Relaxed structures from a DFT study of AlH(CH3)2 adsorbed on Al/Co-terminated CoAl(110)

They can include metastable forms and reference structures, such as a clean host or a free molecule. Learned potentials proposed many of the starting structures, and made any amorphous part.

A slab (Al33C2Co32H7), relaxed in rev-vdW-DF2 with the first 32 atoms held:
74
Lattice="9.8332 0 0 -3.2777 9.2708 0 0 0 22.5" pbc="T T F"
Al 0 0 6
Co 2.458 0 6
Al 4.917 0 6
Co 7.375 0 6
Co -0.819 2.318 6
Al 1.639 2.318 6
Co 4.097 2.318 6
Al 6.555 2.318 6
Al -1.639 4.635 6
Co 0.819 4.635 6
Al 3.278 4.635 6
Co 5.736 4.635 6
Co -2.458 6.953 6
Al 0 6.953 6
Co 2.458 6.953 6
Al 4.917 6.953 6
Co 0.819 1.159 8.007
Al 3.278 1.159 8.007
Co 5.736 1.159 8.007
Al 8.194 1.159 8.007
Al 0 3.477 8.007
Co 2.458 3.477 8.007
Al 4.917 3.477 8.007
Co 7.375 3.477 8.007
Co -0.819 5.794 8.007
Al 1.639 5.794 8.007
Co 4.097 5.794 8.007
Al 6.555 5.794 8.007
Al -1.639 8.112 8.007
Co 0.819 8.112 8.007
Al 3.278 8.112 8.007
Co 5.736 8.112 8.007
Al -0.001 0 10.009
Co 2.455 0 9.993
Co 7.358 0.009 10.007
Al 1.634 2.322 10.012
Co 4.111 2.305 10.007
Al 6.557 2.32 10.028
Co 9.007 2.321 9.998
Al -1.634 4.642 10.026
Co 0.819 4.641 9.999
Al 3.278 4.635 10.009
Co 5.741 4.63 9.998
Co -2.453 6.955 9.999
Al 0.002 6.955 10.018
Co 2.46 6.95 9.993
Al 4.922 6.95 10.012
Al 1.634 9.264 10.037
Co 0.803 1.16 11.931
Co 2.458 3.488 11.926
Co 7.38 3.484 11.943
Co 4.103 5.779 11.931
Co 5.747 8.115 11.926
Co -0.803 5.818 11.953
Co 0.822 8.116 11.978
Al 8.199 1.143 12.125
Al 3.245 1.166 12.101
Co 5.747 1.174 12.056
Al 0.007 3.486 12.136
Al 4.9 3.475 12.125
Al 6.562 5.804 12.136
Al 3.296 8.083 12.101
Al 1.647 5.807 12.168
Al -1.629 8.124 12.167
H 5.998 1.531 13.522
Al 1.635 9.262 14.137
H 2.806 1.547 14.775
H 3.808 7.799 14.772
C 3.51 0.851 15.258
C 2.917 8.23 15.256
H 2.906 0.062 15.738
H 2.377 7.398 15.739
H 4.023 1.413 16.06
H 3.277 8.904 16.055

A slab (Al33C2Co32H7), relaxed in rev-vdW-DF2 with the first 32 atoms held:
74
Lattice="9.8332 0 0 -3.2777 9.2708 0 0 0 22.5" pbc="T T F"
Al 0 0 6
Co 2.458 0 6
Al 4.917 0 6
Co 7.375 0 6
Co -0.819 2.318 6
Al 1.639 2.318 6
Co 4.097 2.318 6
Al 6.555 2.318 6
Al -1.639 4.635 6
Co 0.819 4.635 6
Al 3.278 4.635 6
Co 5.736 4.635 6
Co -2.458 6.953 6
Al 0 6.953 6
Co 2.458 6.953 6
Al 4.917 6.953 6
Co 0.819 1.159 8.007
Al 3.278 1.159 8.007
Co 5.736 1.159 8.007
Al 8.194 1.159 8.007
Al 0 3.477 8.007
Co 2.458 3.477 8.007
Al 4.917 3.477 8.007
Co 7.375 3.477 8.007
Co -0.819 5.794 8.007
Al 1.639 5.794 8.007
Co 4.097 5.794 8.007
Al 6.555 5.794 8.007
Al -1.639 8.112 8.007
Co 0.819 8.112 8.007
Al 3.278 8.112 8.007
Co 5.736 8.112 8.007
Co 7.358 0.016 10.003
Al 1.649 2.311 9.999
Co 4.118 2.307 10.003
Al 6.561 2.325 10.022
Co 9.003 2.328 10
Co 0.802 4.645 10.007
Al 3.271 4.639 10.008
Co 5.75 4.629 10
Co -2.444 6.939 10.007
Al -0.001 6.953 10
Co 2.444 6.96 10.002
Al 4.907 6.96 9.998
Al -3.272 9.265 10.009
Co -0.808 9.26 10.002
Al 4.918 0.002 10.06
Al 8.187 4.624 10.055
Co 0.858 1.161 11.929
Co 2.458 3.445 11.925
Co 4.086 5.832 11.928
Co 5.705 8.101 11.925
Co -0.812 5.807 12.048
Co 0.761 8.032 11.979
Al 3.299 1.145 12.121
Al 8.289 1.115 12.059
Co 5.805 1.256 12.053
Al 0.042 3.439 12.068
Al 4.844 3.552 12.059
Al 1.681 5.74 12.116
Al 6.505 5.821 12.068
Al -1.705 8.132 12.118
Al 3.257 8.127 12.122
Co 7.323 3.403 12.157
H 0.01 6.867 13.013
H 5.873 1.353 13.746
C 6.557 2.327 13.79
Al -1.588 4.711 13.936
H 7.363 1.943 14.442
H 5.922 2.958 14.438
C -1.604 4.676 15.891
H -1.122 3.761 16.271
H 7.199 4.7 16.279
H -1.064 5.54 16.305

A slab (Al33C2Co32H7), relaxed in rev-vdW-DF2 with the first 32 atoms held:
74
Lattice="9.8332 0 0 -3.2777 9.2708 0 0 0 22.5" pbc="T T F"
Al 0 0 6
Co 2.458 0 6
Al 4.917 0 6
Co 7.375 0 6
Co -0.819 2.318 6
Al 1.639 2.318 6
Co 4.097 2.318 6
Al 6.555 2.318 6
Al -1.639 4.635 6
Co 0.819 4.635 6
Al 3.278 4.635 6
Co 5.736 4.635 6
Co -2.458 6.953 6
Al 0 6.953 6
Co 2.458 6.953 6
Al 4.917 6.953 6
Co 0.819 1.159 8.007
Al 3.278 1.159 8.007
Co 5.736 1.159 8.007
Al 8.194 1.159 8.007
Al 0 3.477 8.007
Co 2.458 3.477 8.007
Al 4.917 3.477 8.007
Co 7.375 3.477 8.007
Co -0.819 5.794 8.007
Al 1.639 5.794 8.007
Co 4.097 5.794 8.007
Al 6.555 5.794 8.007
Al -1.639 8.112 8.007
Co 0.819 8.112 8.007
Al 3.278 8.112 8.007
Co 5.736 8.112 8.007
Al -0.001 0 10.011
Al 4.917 0.003 10.039
Co 7.376 0.001 9.996
Co -0.819 2.317 9.991
Al 1.639 2.318 10.012
Co 4.102 2.318 9.994
Al 6.56 2.322 10.015
Co 0.818 4.634 9.996
Al 3.28 4.635 10.017
Co 5.736 4.635 9.995
Al 8.192 4.63 10.017
Co -2.457 6.948 9.994
Al -0.003 6.952 10.04
Co 2.438 6.969 10.012
Al 4.917 6.95 10.018
Co -0.806 9.261 10.007
Co 0.829 1.151 11.923
Co 5.764 1.184 11.939
Co 2.465 3.464 11.941
Co 7.379 3.472 11.947
Co -0.835 5.763 11.944
Co 4.105 5.787 11.941
Co 5.748 8.11 11.94
Al 3.278 1.167 12.093
Al 8.216 1.16 12.142
Al 0.005 3.454 12.139
Al 4.922 3.483 12.148
Al 1.655 5.76 12.082
Al 6.549 5.787 12.146
Al -1.648 8.108 12.093
Co 0.85 8.093 12.085
Al 3.312 8.108 12.095
H 0.226 8.61 13.397
Al 1.465 7.57 14.394
H -0.343 5.744 14.884
H 6.074 0.466 14.992
C 0.543 6.145 15.4
H 3.739 8.295 15.413
C 2.721 8.717 15.4
H 1.22 5.297 15.6
H 0.223 6.538 16.381
H 2.388 8.787 16.45
